Relaxed structures from a DFT study of interstitial H in amorphous In-Zn oxide (In:Zn = 5:1)

They can include metastable forms and reference structures, such as a clean host or a free molecule. Learned potentials proposed many of the starting structures, and made any amorphous part.

A periodic cell (HIn60O102Zn12, charge +1), relaxed in r2SCAN:
175
Lattice="13.2377 0 0 0 13.2377 0 0 0 13.2377" pbc="T T T"
O 9.512 2.122 0.14
O 0.473 9.503 0.124
In 3.16 12.844 0.07
O 12.027 4.205 0.157
O 11.906 0.956 0.274
O 11.324 7.271 0.308
In 5.631 8.236 0.302
In 2.76 4.893 0.391
O 5.057 11.924 0.432
H 10.352 2.467 0.474
O 6.76 1.64 0.685
In 12.995 6.048 0.699
O 3.661 9.047 0.839
In 7.054 12.888 0.8
O 3.683 1.318 1.019
In 13.149 2.6 0.998
In 8.973 7.129 1.033
In 11.716 9.286 1.057
O 9.031 11.842 1.07
Zn 0.845 11.21 1.179
O 4.411 3.864 1.311
O 7.519 4.311 1.26
In 10.829 12.877 1.366
O 1.799 6.372 1.574
O 1.657 3.546 1.784
In 5.767 5.37 1.79
O 6.259 9.489 1.84
O 12.194 11.318 1.859
O 9.498 9.013 1.996
O 2.584 11.661 2.111
O 7.194 6.947 2.258
In 4.642 10.909 2.291
In 2.883 7.98 2.476
In 7.262 2.73 2.574
O 6.7 11.925 2.635
In 3.517 2.448 2.702
In 8.158 10.469 2.746
O 12.069 2.735 2.752
O 12.713 5.746 2.812
O 9.825 6.262 2.789
O 4.429 6.629 3.043
O 12.075 8.957 3.067
O 8.084 0.897 3.171
In 10.973 4.524 3.155
O 11.097 0.125 3.356
O 5.442 1.884 3.549
In 1.345 4.737 3.461
In 5.927 8.196 3.527
O 9.134 3.496 3.612
O 6.382 4.492 3.738
O 1.571 8.818 3.814
O 4.181 9.36 3.773
O 2.099 1.337 3.893
In 8.072 5.702 3.9
In 10.229 8.392 3.896
In 11.858 11.371 3.993
In 13.023 1.43 4.099
In 13.218 7.53 4.103
In 2.48 12.508 4.062
In 6.398 0.113 4.199
In 9.739 1.508 4.222
O 3.307 4.01 4.242
O 4.613 12.14 4.184
O 9.782 10.61 4.258
O 7.095 9.681 4.63
O 0.252 12.704 4.555
O 1.317 6.181 4.881
O 0.577 3.31 4.953
In 4.643 5.602 4.99
O 6.378 6.895 5.114
O 10.936 4.897 5.218
O 9.025 7.223 5.164
O 11.458 2.022 5.444
Zn 5.412 2.667 5.351
Zn 5.589 10.879 5.387
O 11.684 7.983 5.464
In 2.793 9.294 5.498
O 2.21 11.301 5.721
In 2.391 2.664 5.796
O 9.471 0.187 5.902
O 7.207 2.03 5.924
O 7.005 12.257 5.996
O 12.002 11.037 6.104
In 7.543 8.288 6.221
In 9.082 11.366 6.156
O 4.085 1.587 6.283
In 12.329 3.851 6.282
O 3.595 7.138 6.258
O 5.552 4.315 6.442
In 10.545 6.443 6.482
O 4.643 9.876 6.693
In 0.551 12.222 6.722
In 1.709 6.17 6.919
O 1.105 8.461 6.85
In 7.753 3.723 6.989
O 1.344 1.094 7.149
In 12.345 9.274 7.1
O 8.996 9.524 7.104
In 10.746 1.202 7.224
O 2.626 4.287 7.164
O 12.8 5.626 7.249
In 7.733 0.598 7.359
O 8.844 5.438 7.438
Zn 4.815 7.998 7.488
Zn 3.252 0.731 7.775
O 9.113 2.304 7.985
O 6.66 7.748 8.018
O 11.165 7.688 8.049
O 12.213 0.047 8.125
O 11.846 2.905 8.093
In 4.451 3.971 8.248
O 0.998 10.882 8.304
O 9.118 12.309 8.27
Zn 4.551 10.808 8.426
O 6.71 4.065 8.829
In 1.839 8.89 8.791
In 0.221 1.795 8.876
O 3.502 12.418 8.881
In 7.488 6.052 8.963
O 1.347 6.772 9.033
O 3.898 8.909 9.035
In 9.741 8.991 8.982
O 11.471 10.136 9.107
O 3.932 2.134 9.162
In 12.493 6.412 9.154
O 6.864 0.835 9.339
Zn 10.439 3.315 9.473
In 11.107 12.16 9.505
O 4.133 5.506 9.644
O 5.86 11.563 9.731
Zn 4.937 0.382 9.829
O 1.162 3.59 9.918
O 9.034 7.257 10.011
In 7.882 12.2 10.048
Zn 7.243 2.633 10.065
In 1.756 11.773 10.091
O 1.372 0.642 10.226
O 11.436 4.969 10.322
Zn 4.534 7.622 10.398
O 8.554 10.074 10.403
In 2.262 5.582 10.558
O 6.317 6.641 10.607
O 1.244 9.61 10.629
O 11.88 1.922 10.694
O 12.034 7.725 10.746
O 9.049 2.985 10.803
O 12.772 11.896 10.825
In 2.642 2.265 10.909
In 7.449 8.333 10.992
O 9.758 12.823 10.987
In 12.482 9.763 11.182
In 12.883 3.771 11.457
Zn 5.284 5.135 11.453
O 2.991 7.352 11.533
O 4.18 0.862 11.634
Zn 10.101 1.41 11.592
In 10.546 6.543 11.558
O 5.539 9.076 11.616
O 6.373 3.481 11.705
In 5.261 11.136 11.694
O 3.142 11.16 11.717
In 13.152 0.446 11.894
O 3.537 3.97 11.897
O 7.289 11.873 12.142
O 0.99 5.364 12.269
O 0.953 2.296 12.431
In 2.356 9.145 12.386
O 10.935 10.103 12.538
In 8.96 10.585 12.544
O 9.002 5.784 12.634
In 8.289 3.776 12.682
O 8.039 8.627 12.949
In 5.028 2.377 13.005
O 5.114 6.253 13.226
O 1.151 12.623 13.155

A periodic cell (HIn60O102Zn12, charge +1), relaxed in HSE06:
175
Lattice="13.2377 0 0 0 13.2377 0 0 0 13.2377" pbc="T T T"
O 9.509 2.154 0.108
O 12.045 4.175 0.147
In 3.162 12.86 0.071
O 11.354 7.245 0.248
O 0.501 9.524 0.154
O 11.904 0.899 0.283
In 5.508 8.218 0.305
In 2.699 4.791 0.419
O 5.038 11.911 0.427
H 10.34 2.487 0.463
O 6.737 1.597 0.716
In 12.976 6.008 0.728
O 3.589 9.02 0.844
In 7.054 12.86 0.786
O 3.694 1.314 1.037
In 13.124 2.568 0.998
In 8.972 7.132 1.033
In 11.772 9.252 1.008
O 9.049 11.833 1.064
O 7.489 4.271 1.243
Zn 0.852 11.213 1.214
O 4.398 3.858 1.326
In 10.869 12.795 1.369
O 1.791 6.309 1.597
O 1.64 3.486 1.81
In 5.765 5.356 1.776
O 6.211 9.466 1.797
O 9.46 9.006 2.033
O 12.205 11.252 1.981
O 2.589 11.677 2.133
O 7.183 6.94 2.23
In 4.625 10.899 2.287
In 2.861 7.937 2.48
In 7.268 2.719 2.579
O 6.71 11.898 2.614
In 3.539 2.433 2.724
O 9.803 6.199 2.749
In 8.162 10.462 2.747
O 12.095 2.72 2.762
O 12.718 5.646 2.815
O 12.067 8.655 2.91
O 4.432 6.624 3.028
O 8.064 0.895 3.205
In 10.96 4.491 3.177
O 11.066 0.14 3.335
In 1.347 4.697 3.471
In 5.916 8.195 3.493
O 5.453 1.885 3.578
O 9.15 3.456 3.605
O 6.399 4.497 3.724
O 1.567 8.742 3.834
O 4.17 9.351 3.758
O 2.124 1.345 3.917
In 8.056 5.728 3.859
In 10.258 8.409 3.873
In 13.042 1.481 4.135
In 13.215 7.448 4.093
In 11.814 11.511 4.08
In 2.487 12.53 4.064
In 6.386 0.094 4.169
In 9.727 1.496 4.23
O 3.308 4.012 4.247
O 4.615 12.136 4.159
O 9.8 10.621 4.283
O 7.087 9.679 4.606
O 0.237 12.779 4.605
O 1.277 6.117 4.91
O 0.59 3.303 5.003
In 4.66 5.601 4.979
O 6.386 6.902 5.064
O 9.039 7.237 5.117
O 10.959 4.919 5.225
O 11.441 2.06 5.436
Zn 5.432 2.657 5.388
O 11.695 7.997 5.433
Zn 5.58 10.874 5.373
In 2.779 9.298 5.477
O 2.18 11.294 5.671
In 2.412 2.687 5.818
O 9.5 0.172 5.912
O 7.224 2.054 5.976
O 6.997 12.278 5.976
O 12.077 11.036 6.117
O 3.582 7.136 6.233
In 7.553 8.275 6.176
In 9.012 11.368 6.159
O 4.078 1.601 6.299
In 12.338 3.884 6.3
O 5.538 4.331 6.451
In 10.526 6.465 6.456
O 4.606 9.905 6.682
In 0.587 12.231 6.743
In 1.714 6.179 6.931
O 1.105 8.479 6.882
In 7.767 3.733 7.02
In 12.343 9.252 7.057
O 8.969 9.524 7.091
O 1.346 1.094 7.185
In 10.759 1.238 7.206
O 2.627 4.303 7.183
O 12.81 5.647 7.267
In 7.752 0.609 7.373
O 8.823 5.467 7.405
Zn 4.794 8.03 7.455
Zn 3.248 0.772 7.81
O 6.639 7.733 7.938
O 9.133 2.306 7.989
O 11.153 7.707 8.011
O 12.188 0.072 8.123
O 11.87 2.918 8.091
In 4.447 3.995 8.256
O 1.078 10.925 8.32
O 9.058 12.288 8.257
Zn 4.542 10.825 8.434
O 6.719 4.101 8.832
In 1.837 8.908 8.808
In 0.217 1.794 8.896
In 7.475 6.093 8.931
O 3.53 12.452 8.9
O 3.891 8.919 9.024
In 9.731 9.003 8.964
In 12.486 6.447 9.148
O 1.341 6.784 9.053
O 11.448 10.165 9.079
O 3.945 2.167 9.179
O 6.872 0.837 9.344
Zn 10.475 3.323 9.494
In 11.091 12.183 9.481
O 4.124 5.487 9.686
Zn 4.948 0.401 9.848
O 5.862 11.554 9.76
O 1.165 3.578 9.937
O 9.026 7.265 9.978
In 7.872 12.185 10.049
Zn 7.248 2.65 10.064
In 1.781 11.799 10.101
O 1.378 0.652 10.243
O 11.469 5 10.333
Zn 4.552 7.659 10.398
O 8.566 10.063 10.407
In 2.265 5.621 10.591
O 6.319 6.676 10.576
O 1.207 9.627 10.628
O 11.886 1.939 10.701
O 11.969 7.78 10.696
O 9.053 3.01 10.794
O 12.759 11.926 10.796
In 2.647 2.279 10.911
O 9.745 12.839 10.945
In 7.489 8.311 11.047
In 12.445 9.806 11.118
Zn 5.289 5.135 11.448
In 12.902 3.771 11.462
In 10.543 6.553 11.545
O 2.997 7.405 11.516
Zn 10.092 1.419 11.581
O 4.172 0.88 11.651
O 6.375 3.476 11.72
O 5.585 9.078 11.654
O 3.149 11.149 11.704
In 5.268 11.122 11.707
In 13.16 0.439 11.901
O 3.525 3.951 11.929
O 7.303 11.855 12.15
O 0.996 5.364 12.281
O 0.941 2.285 12.449
In 2.319 9.168 12.375
In 8.998 10.591 12.533
O 9.003 5.797 12.624
O 10.995 10.186 12.565
In 8.296 3.801 12.67
O 8.19 8.642 12.928
In 5.037 2.374 13.025
O 5.153 6.24 13.209
O 1.164 12.607 13.154

A periodic cell (HIn60O102Zn12, charge +1), relaxed in r2SCAN:
175
Lattice="13.2377 0 0 0 13.2377 0 0 0 13.2377" pbc="T T T"
O 1.117 12.747 0.035
O 11.759 0.984 0.117
O 12.01 4.272 0.108
O 0.471 9.546 0.109
In 3.144 12.854 0.081
O 9.264 1.966 0.191
H 8.338 1.648 0.336
O 11.343 7.307 0.307
In 5.651 8.259 0.289
In 2.682 4.766 0.39
O 5.013 11.862 0.427
O 6.75 1.556 0.73
In 13.002 6.074 0.693
O 3.66 9.03 0.835
In 6.956 12.786 0.795
O 3.754 1.296 1.037
In 13.011 2.61 0.953
In 8.979 7.173 1.036
In 11.704 9.326 1.054
O 8.992 11.843 1.06
O 7.502 4.263 1.244
Zn 0.816 11.242 1.183
O 4.396 3.863 1.309
In 10.756 12.952 1.349
O 1.808 6.318 1.575
O 1.59 3.484 1.786
In 5.77 5.373 1.761
O 6.259 9.494 1.845
O 12.142 11.37 1.817
O 9.513 9.031 2.004
O 2.57 11.653 2.118
O 7.204 6.945 2.25
In 4.609 10.881 2.308
In 2.89 7.941 2.462
In 7.248 2.745 2.628
In 3.513 2.435 2.706
In 8.155 10.471 2.746
O 6.678 11.912 2.665
O 12.034 2.739 2.751
O 12.705 5.761 2.803
O 9.825 6.276 2.777
O 4.444 6.619 3.032
In 10.958 4.541 3.146
O 12.091 9.012 3.071
O 8.081 0.913 3.206
O 11.085 0.155 3.336
In 1.336 4.733 3.441
In 5.934 8.185 3.522
O 5.436 1.886 3.576
O 9.112 3.533 3.657
O 6.372 4.507 3.723
O 1.582 8.801 3.788
O 4.181 9.336 3.773
O 2.1 1.332 3.901
In 8.074 5.716 3.903
In 10.246 8.422 3.905
In 11.843 11.389 3.962
In 13.028 1.445 4.084
In 13.218 7.539 4.095
In 2.473 12.505 4.066
In 6.391 0.11 4.212
In 9.742 1.534 4.233
O 3.299 4.008 4.229
O 9.774 10.631 4.25
O 4.601 12.13 4.196
O 0.236 12.71 4.536
O 7.095 9.675 4.625
O 0.581 3.311 4.944
O 1.313 6.175 4.867
In 4.662 5.584 4.975
O 6.402 6.885 5.106
O 10.96 4.926 5.205
O 9.047 7.241 5.159
O 11.465 2.03 5.441
Zn 5.419 2.653 5.385
Zn 5.607 10.876 5.386
O 11.705 8.015 5.465
In 2.791 9.288 5.483
O 2.181 11.291 5.713
In 2.396 2.666 5.79
O 9.485 0.2 5.91
O 7.223 2.041 5.94
O 7.017 12.26 6.003
O 11.966 11.058 6.093
O 3.615 7.121 6.243
In 7.559 8.293 6.212
In 9.12 11.382 6.163
O 4.081 1.567 6.275
In 12.335 3.864 6.27
O 5.566 4.312 6.449
In 10.573 6.469 6.479
O 4.637 9.874 6.676
In 0.527 12.233 6.705
O 1.13 8.45 6.836
In 1.727 6.162 6.898
In 7.784 3.732 7
O 1.343 1.088 7.141
In 12.384 9.315 7.113
O 9.004 9.539 7.097
In 10.763 1.212 7.229
O 2.645 4.279 7.164
O 12.812 5.638 7.236
In 7.75 0.605 7.365
O 8.86 5.463 7.42
Zn 4.827 7.995 7.469
Zn 3.249 0.719 7.766
O 9.132 2.308 8.003
O 11.195 7.72 8.047
O 6.671 7.756 8.003
O 12.218 0.049 8.139
O 11.87 2.915 8.08
In 4.473 3.969 8.255
O 0.941 10.847 8.268
O 9.133 12.327 8.285
Zn 4.549 10.811 8.4
O 6.747 4.072 8.842
In 1.859 8.869 8.782
In 0.236 1.803 8.872
O 3.47 12.398 8.862
In 7.515 6.07 8.952
O 1.375 6.758 9.018
O 3.915 8.911 9.021
In 9.746 9.01 8.973
O 3.948 2.119 9.15
In 12.516 6.422 9.139
O 11.467 10.157 9.132
O 6.887 0.856 9.35
Zn 10.493 3.277 9.507
In 11.106 12.179 9.533
O 4.165 5.489 9.665
O 5.84 11.604 9.704
Zn 4.95 0.391 9.82
O 1.192 3.589 9.909
O 9.064 7.276 10.012
In 1.733 11.764 10.047
In 7.879 12.221 10.046
Zn 7.315 2.647 10.085
O 1.389 0.645 10.227
O 11.457 4.988 10.31
Zn 4.562 7.635 10.393
O 8.539 10.09 10.381
In 2.292 5.597 10.561
O 6.342 6.657 10.587
O 1.258 9.615 10.608
O 11.891 1.936 10.659
O 9.121 2.991 10.85
O 12.094 7.719 10.751
O 12.806 11.901 10.83
In 2.662 2.263 10.897
In 7.47 8.342 11
O 9.76 12.796 11.035
In 12.495 9.764 11.175
In 12.9 3.795 11.429
Zn 5.327 5.142 11.462
O 3.004 7.381 11.508
O 4.196 0.86 11.637
In 10.584 6.566 11.557
O 5.542 9.091 11.597
Zn 10.168 1.389 11.747
O 6.423 3.484 11.727
In 5.22 11.139 11.654
O 3.098 11.196 11.727
In 13.174 0.459 11.882
O 3.562 3.94 11.901
O 7.246 11.868 12.117
O 1.012 5.37 12.257
O 0.928 2.326 12.44
In 2.355 9.156 12.384
O 10.928 10.082 12.507
In 8.976 10.638 12.502
O 9.02 5.839 12.631
In 8.373 3.843 12.677
In 5.062 2.382 13.003
O 8.045 8.671 12.953
O 5.211 6.273 13.189

A periodic cell (HIn60O102Zn12, charge +1), relaxed in HSE06:
175
Lattice="13.2377 0 0 0 13.2377 0 0 0 13.2377" pbc="T T T"
O 1.139 12.701 0.003
O 11.767 0.92 0.146
O 9.253 2.03 0.135
O 12.028 4.246 0.1
O 0.499 9.557 0.133
In 3.154 12.872 0.079
O 11.37 7.278 0.245
H 8.354 1.674 0.319
In 5.563 8.246 0.296
In 2.635 4.695 0.411
O 5.009 11.864 0.426
O 6.757 1.528 0.731
In 12.984 6.035 0.721
O 3.608 9.006 0.839
In 6.97 12.77 0.787
In 12.985 2.586 0.957
In 8.971 7.165 1.036
In 11.763 9.282 1.008
O 3.767 1.295 1.054
O 9.016 11.827 1.06
O 7.464 4.236 1.229
Zn 0.836 11.235 1.215
O 4.382 3.861 1.321
In 10.818 12.841 1.349
O 1.797 6.272 1.593
O 1.578 3.439 1.808
In 5.761 5.363 1.755
O 6.222 9.479 1.815
O 12.173 11.29 1.948
O 9.475 9.02 2.029
O 2.581 11.67 2.137
O 7.189 6.942 2.23
In 4.601 10.879 2.303
In 2.872 7.909 2.462
In 7.255 2.744 2.63
O 6.697 11.893 2.648
In 3.534 2.428 2.723
O 9.801 6.211 2.737
O 12.055 2.722 2.762
O 12.71 5.659 2.804
In 8.162 10.463 2.754
O 12.082 8.7 2.916
O 4.443 6.62 3.023
O 8.061 0.92 3.23
In 10.945 4.506 3.168
O 11.054 0.159 3.313
In 1.341 4.696 3.45
In 5.922 8.19 3.497
O 5.448 1.892 3.594
O 9.123 3.499 3.654
O 6.386 4.514 3.715
O 1.581 8.727 3.811
O 4.174 9.338 3.761
O 2.125 1.344 3.918
In 8.06 5.735 3.864
In 10.272 8.427 3.874
In 13.05 1.495 4.118
In 13.218 7.452 4.083
In 11.803 11.527 4.056
In 2.483 12.531 4.065
In 6.382 0.1 4.183
In 9.733 1.518 4.233
O 3.302 4.011 4.235
O 4.607 12.135 4.168
O 9.797 10.632 4.278
O 7.09 9.677 4.611
O 0.226 12.787 4.588
O 1.277 6.113 4.897
O 0.593 3.305 4.993
In 4.671 5.59 4.97
O 6.401 6.897 5.065
O 9.055 7.249 5.111
O 10.979 4.939 5.214
O 11.447 2.063 5.43
Zn 5.432 2.65 5.411
O 11.71 8.011 5.43
Zn 5.589 10.874 5.371
In 2.776 9.294 5.465
O 2.16 11.286 5.66
In 2.414 2.691 5.812
O 9.51 0.178 5.911
O 7.227 2.057 5.988
O 7.003 12.28 5.984
O 12.062 11.048 6.102
O 3.595 7.127 6.224
In 7.569 8.279 6.175
In 9.027 11.378 6.164
O 4.072 1.586 6.288
In 12.343 3.89 6.29
O 5.546 4.33 6.455
In 10.545 6.479 6.452
O 4.601 9.906 6.67
In 0.572 12.237 6.73
In 1.727 6.174 6.914
O 1.12 8.477 6.869
In 7.791 3.734 7.025
In 12.363 9.274 7.054
O 8.982 9.532 7.089
O 1.346 1.091 7.18
In 10.772 1.239 7.206
O 2.643 4.299 7.181
O 12.821 5.653 7.256
In 7.765 0.614 7.38
O 8.834 5.482 7.387
Zn 4.804 8.031 7.442
Zn 3.248 0.764 7.802
O 6.649 7.741 7.932
O 9.146 2.303 7.994
O 11.174 7.726 8.007
O 12.194 0.071 8.133
O 11.887 2.921 8.078
In 4.464 3.994 8.261
O 1.053 10.911 8.298
O 9.069 12.299 8.265
Zn 4.545 10.831 8.415
O 6.75 4.103 8.839
In 1.85 8.902 8.798
In 0.228 1.799 8.892
In 7.498 6.101 8.921
O 3.518 12.444 8.893
O 1.365 6.781 9.038
O 3.904 8.924 9.014
In 9.745 9.017 8.962
In 12.506 6.459 9.134
O 11.455 10.181 9.093
O 3.961 2.156 9.167
O 6.894 0.853 9.357
Zn 10.521 3.29 9.52
In 11.095 12.196 9.505
O 4.147 5.471 9.701
O 5.858 11.582 9.738
Zn 4.963 0.409 9.841
O 1.191 3.575 9.928
O 9.05 7.278 9.979
Zn 7.314 2.662 10.08
In 1.769 11.796 10.073
In 7.878 12.203 10.054
O 1.392 0.659 10.248
O 11.494 5.019 10.321
Zn 4.57 7.673 10.396
O 8.562 10.072 10.399
In 2.287 5.636 10.588
O 6.335 6.687 10.556
O 1.227 9.631 10.616
O 11.894 1.956 10.679
O 12.011 7.784 10.694
O 9.115 3.037 10.824
O 12.791 11.929 10.802
In 2.667 2.279 10.898
In 7.498 8.319 11.036
O 9.752 12.83 10.975
In 12.464 9.808 11.122
In 12.918 3.794 11.437
Zn 5.32 5.143 11.453
In 10.58 6.565 11.543
O 3.007 7.421 11.501
O 5.581 9.091 11.631
O 4.189 0.88 11.655
Zn 10.148 1.406 11.72
O 6.412 3.483 11.731
In 5.238 11.128 11.672
O 3.12 11.183 11.717
In 13.176 0.453 11.893
O 3.545 3.923 11.935
O 7.272 11.843 12.134
O 1.017 5.372 12.266
In 2.328 9.174 12.376
O 0.911 2.312 12.464
O 10.982 10.171 12.543
In 8.994 10.608 12.517
O 9.019 5.847 12.623
In 8.355 3.867 12.66
O 8.14 8.666 12.94
In 5.072 2.381 13.023
O 5.243 6.268 13.181

A periodic cell (HIn60O102Zn12, charge +1), relaxed in r2SCAN:
175
Lattice="13.2377 0 0 0 13.2377 0 0 0 13.2377" pbc="T T T"
O 11.721 0.902 0.142
O 11.964 4.181 0.126
O 0.497 9.538 0.123
O 1.118 12.748 0.12
In 3.157 12.833 0.084
O 11.357 7.289 0.325
In 5.655 8.261 0.299
In 2.683 4.821 0.391
O 5.058 11.9 0.438
O 6.833 1.611 0.646
In 12.98 6.027 0.697
O 3.667 9.042 0.84
In 7.042 12.857 0.811
O 3.746 1.28 1.034
In 13.063 2.565 0.973
O 7.464 4.303 1.14
In 8.962 7.211 1.076
In 11.744 9.279 1.077
O 9.032 11.83 1.08
Zn 0.889 11.191 1.231
O 4.38 3.852 1.269
In 10.864 12.79 1.395
O 1.789 6.341 1.579
O 1.598 3.501 1.777
In 5.749 5.367 1.76
O 6.261 9.497 1.865
O 12.235 11.283 1.904
O 9.515 9.035 2.04
O 2.613 11.64 2.149
O 7.185 6.952 2.259
In 4.655 10.906 2.318
In 7.286 2.743 2.508
In 2.881 7.967 2.465
In 3.498 2.434 2.684
O 12.037 2.687 2.743
O 6.71 11.928 2.662
O 12.699 5.72 2.802
O 9.818 6.29 2.819
In 8.16 10.469 2.779
O 4.425 6.622 3.034
O 8.104 0.911 3.147
O 12.07 8.935 3.092
In 10.959 4.521 3.151
O 11.112 0.094 3.369
In 1.323 4.715 3.449
O 5.443 1.875 3.493
In 5.932 8.191 3.539
O 9.135 3.497 3.586
O 6.401 4.478 3.666
O 1.584 8.798 3.823
O 4.187 9.345 3.785
O 2.085 1.319 3.884
In 8.057 5.717 3.9
In 10.224 8.375 3.948
In 11.869 11.341 4.034
In 13.017 1.404 4.105
In 13.221 7.52 4.116
In 2.508 12.502 4.099
In 6.419 0.138 4.208
In 9.751 1.501 4.218
O 3.28 3.992 4.211
O 4.637 12.137 4.209
O 9.789 10.603 4.291
O 0.266 12.681 4.574
O 7.116 9.648 4.653
O 0.555 3.294 4.943
O 1.318 6.16 4.873
In 4.613 5.604 4.95
O 6.392 6.861 5.099
O 10.967 4.897 5.203
O 9.035 7.177 5.245
Zn 5.348 2.626 5.297
Zn 5.615 10.869 5.4
O 11.453 1.995 5.464
O 11.702 7.985 5.493
In 2.827 9.269 5.511
O 2.232 11.28 5.749
In 2.365 2.647 5.783
O 9.451 0.198 5.91
O 7.148 1.994 5.885
O 7.005 12.252 6.006
O 11.998 11.036 6.136
O 4.037 1.532 6.24
In 9.076 11.376 6.178
In 12.323 3.829 6.291
O 5.493 4.282 6.329
O 3.614 7.122 6.272
In 7.527 8.244 6.274
In 10.595 6.417 6.516
O 4.715 9.816 6.706
In 0.55 12.229 6.728
In 7.654 3.741 6.911
In 1.704 6.173 6.91
O 1.132 8.442 6.855
O 2.59 4.275 7.142
In 12.384 9.287 7.139
O 8.941 9.544 7.131
O 1.304 1.102 7.168
In 10.685 1.232 7.267
O 12.783 5.627 7.253
In 7.694 0.606 7.362
Zn 4.885 7.909 7.532
O 9.056 5.209 7.599
Zn 3.219 0.737 7.781
O 9.006 2.31 7.971
O 12.18 0.067 8.127
O 11.74 2.957 8.115
O 6.731 7.528 8.052
O 11.176 7.715 8.069
In 4.407 4.005 8.209
O 0.955 10.845 8.285
O 9.114 12.343 8.293
Zn 4.579 10.789 8.412
O 6.522 4.053 8.674
In 1.879 8.867 8.796
O 3.495 12.39 8.848
In 0.148 1.799 8.902
O 1.362 6.764 9.024
O 3.936 8.888 9.032
In 9.729 9.021 8.983
O 3.92 2.134 9.133
Zn 10.146 3.784 9.116
O 11.464 10.151 9.143
In 7.659 5.835 9.185
In 12.517 6.446 9.163
O 6.872 0.877 9.377
In 11.124 12.171 9.525
O 4.1 5.547 9.622
O 5.849 11.605 9.731
Zn 4.93 0.389 9.826
O 1.138 3.576 9.901
Zn 7.16 2.732 9.963
O 9.088 7.309 10.05
In 1.767 11.761 10.045
In 7.883 12.232 10.065
O 1.401 0.631 10.215
O 8.64 4.094 10.329
O 11.449 5.025 10.314
Zn 4.553 7.582 10.397
O 8.535 10.095 10.408
In 2.239 5.581 10.575
O 1.28 9.623 10.619
O 11.982 1.831 10.694
O 6.354 6.594 10.668
O 12.114 7.746 10.779
O 12.816 11.887 10.839
In 2.643 2.274 10.878
In 7.452 8.324 10.996
O 9.778 12.822 11.017
In 12.509 9.775 11.204
In 12.836 3.754 11.409
Zn 5.191 5.152 11.458
O 2.982 7.354 11.523
O 4.166 0.87 11.631
O 6.261 3.458 11.639
In 10.583 6.6 11.562
O 5.524 9.077 11.594
In 5.256 11.138 11.69
O 3.118 11.203 11.745
Zn 10.383 1.256 11.755
In 13.235 0.423 11.906
O 3.46 4.019 11.852
O 7.284 11.887 12.138
O 0.934 5.349 12.266
In 2.373 9.144 12.384
O 0.929 2.313 12.451
In 8.152 4.084 12.454
In 8.965 10.599 12.535
O 10.948 10.115 12.566
O 8.993 5.986 12.653
O 9.657 2.674 12.808
In 5.068 2.335 13.015
O 7.99 8.698 12.97
H 10.435 3.194 13.113
O 5.129 6.283 13.218
